Relaxed surfaces of BeNiP (F-43m)

Miller indices refer to the conventional cell with roughly a = 5.2 Å. A slab's termination, or an adsorbate's site, needn't be the most stable one. Unless it was free, the lattice is the bulk crystal's, which may come from another functional.

A (111) slab (5 Be, 5 Ni and 5 P atoms), relaxed in r2SCAN with the first 5 atoms held:
15
Lattice="3.6243 0 0 -1.8122 3.1388 0 0 0 27.2967" pbc="T T F"
Be 0 2.093 11.429
P 0 0 12.909
Ni 0 2.093 13.648
Be 1.812 1.046 14.388
P 0 2.093 15.868
P 0.001 2.088 7.211
Ni 1.813 1.042 7.714
Be 1.813 3.134 8.446
P 1.812 1.047 9.963
Ni 0 0 10.678
Ni 1.819 1.063 16.665
Be 0.024 0.024 16.997
P 1.615 0.564 18.942
Ni 1.616 2.644 19.175
Be -0.198 1.597 19.649

A (311) slab (20 Be, 20 Ni and 20 P atoms), relaxed in r2SCAN with the first 28 atoms held:
60
Lattice="3.6243 0 0 0 12.0206 0 0 0 29.0479" pbc="T T F"
Be 1.812 0.546 11.24
Be 0 6.557 11.24
Ni 0 4.371 11.626
Ni 1.812 10.381 11.626
P 0 2.186 12.013
P 1.812 8.196 12.013
Be 1.812 3.825 12.785
Be 0 9.835 12.785
Ni 1.812 1.639 13.172
Ni 0 7.649 13.172
P 0 5.464 13.558
P 1.812 11.474 13.558
Be 0 1.093 14.331
Be 1.812 7.103 14.331
Ni 1.812 4.917 14.717
Ni 0 10.928 14.717
P 1.812 2.732 15.103
P 0 8.742 15.103
Be 0 4.371 15.876
Be 1.812 10.381 15.876
Ni 0 2.186 16.263
Ni 1.812 8.196 16.263
P 0 0 16.649
P 1.812 6.01 16.649
Be 1.812 1.639 17.422
Be 0 7.649 17.422
Ni 0 5.464 17.808
Ni 1.812 11.474 17.808
Ni 1.818 0.617 7.181
Ni 3.618 6.627 7.181
P 3.619 4.517 7.441
P 1.817 10.527 7.441
Be 1.806 5.905 8.27
Be 0.006 11.915 8.27
Ni 1.807 3.762 8.446
Ni 0.005 9.772 8.446
P 1.811 1.659 9.011
P 0.001 7.669 9.011
Be 3.618 3.274 9.673
Be 1.818 9.284 9.673
Ni 3.623 1.072 10.115
Ni 1.813 7.082 10.115
P 1.812 4.866 10.434
P 0.001 10.876 10.434
P 3.438 3.233 18.191
P 1.999 9.244 18.191
Be 1.78 4.757 18.705
Be 0.032 10.768 18.705
Ni 1.54 2.697 19.42
Ni 0.273 8.707 19.42
P 1.458 0.494 19.819
P 0.354 6.504 19.819
Be 3.323 1.903 20.41
Be 2.114 7.913 20.41
Ni 2.205 5.586 20.68
Ni 3.231 11.596 20.68
Be 0.433 4.244 20.812
Be 1.379 10.254 20.812
P 2.243 3.5 21.564
P 3.193 9.511 21.564

A (331) slab (10 Be, 10 Ni and 10 P atoms), relaxed in r2SCAN with the first 12 atoms held:
30
Lattice="3.6243 0 0 1.8122 7.8991 0 0 0 25.1509" pbc="T T F"
P 3.624 3.326 10.518
Ni 1.812 2.079 10.812
Be 3.624 0.831 11.106
P 1.812 6.236 11.694
Ni 3.624 4.989 11.988
Be 1.812 3.742 12.282
P 1.812 1.247 12.869
Ni 0 0 13.163
Be 3.624 6.652 13.457
P 3.624 4.157 14.045
Ni 1.812 2.91 14.339
Be 3.624 1.663 14.633
P 3.625 2.41 7.024
Ni 1.813 1.421 7.396
Be 3.625 0.4 7.95
Ni 3.622 4.171 8.319
P 1.811 5.35 8.292
Be 1.81 3.035 8.862
P 1.813 0.401 9.339
Ni 1.813 7.032 9.624
Be 3.625 5.735 9.903
Be 1.813 4.721 15.329
P 1.813 7.285 15.367
Ni 3.625 5.874 15.652
P 1.813 2.471 16.644
Ni 3.625 1.221 16.707
Be 3.625 7.669 16.85
Ni 1.812 4.637 17.434
Be 3.625 3.447 17.468
P 3.625 5.673 17.976

A (110) slab (18 Be, 18 Ni and 18 P atoms), relaxed in r2SCAN with the first 24 atoms held:
54
Lattice="3.6243 0 0 0 10.2512 0 0 0 30.2895" pbc="T T F"
P 1.812 0 12.427
Be 1.812 2.563 12.427
Ni 0 3.844 12.427
P 1.812 5.126 12.427
Be 1.812 7.688 12.427
Ni 0 8.97 12.427
Be 0 0 14.239
Ni 1.812 1.281 14.239
P 0 2.563 14.239
Be 0 5.126 14.239
Ni 1.812 6.407 14.239
P 0 7.688 14.239
P 1.812 0 16.051
Be 1.812 2.563 16.051
Ni 0 3.844 16.051
P 1.812 5.126 16.051
Be 1.812 7.688 16.051
Ni 0 8.97 16.051
Be 0 0 17.863
Ni 1.812 1.281 17.863
P 0 2.563 17.863
Be 0 5.126 17.863
Ni 1.812 6.407 17.863
P 0 7.688 17.863
P 0 2.562 6.918
Ni 1.812 1.495 6.97
Be 0 0.414 7.478
P 1.812 0.018 8.595
Ni 0 3.911 8.642
Be 1.812 2.667 8.832
P 1.812 5.063 8.902
Ni 0 9.238 9.134
Be 1.812 8.066 9.307
Ni 1.812 1.304 10.542
P 0 2.623 10.545
Be 0 5.071 10.551
Ni 1.812 6.37 10.59
P 0 7.657 10.625
Be 0 0.271 10.979
Be 1.812 7.96 19.305
Be 1.812 2.513 19.738
Ni 0 3.82 19.699
P 1.812 5.105 19.667
P 1.812 0.071 19.752
Ni 0 8.993 19.751
Be 0 5.51 20.992
Ni 1.812 6.689 21.16
Be 0 0.12 21.449
P 0 2.526 21.399
Ni 1.812 1.367 21.659
P 0 7.717 21.703
Be 1.812 8.126 22.812
Ni 0 9.205 23.319
P 1.812 0.021 23.38
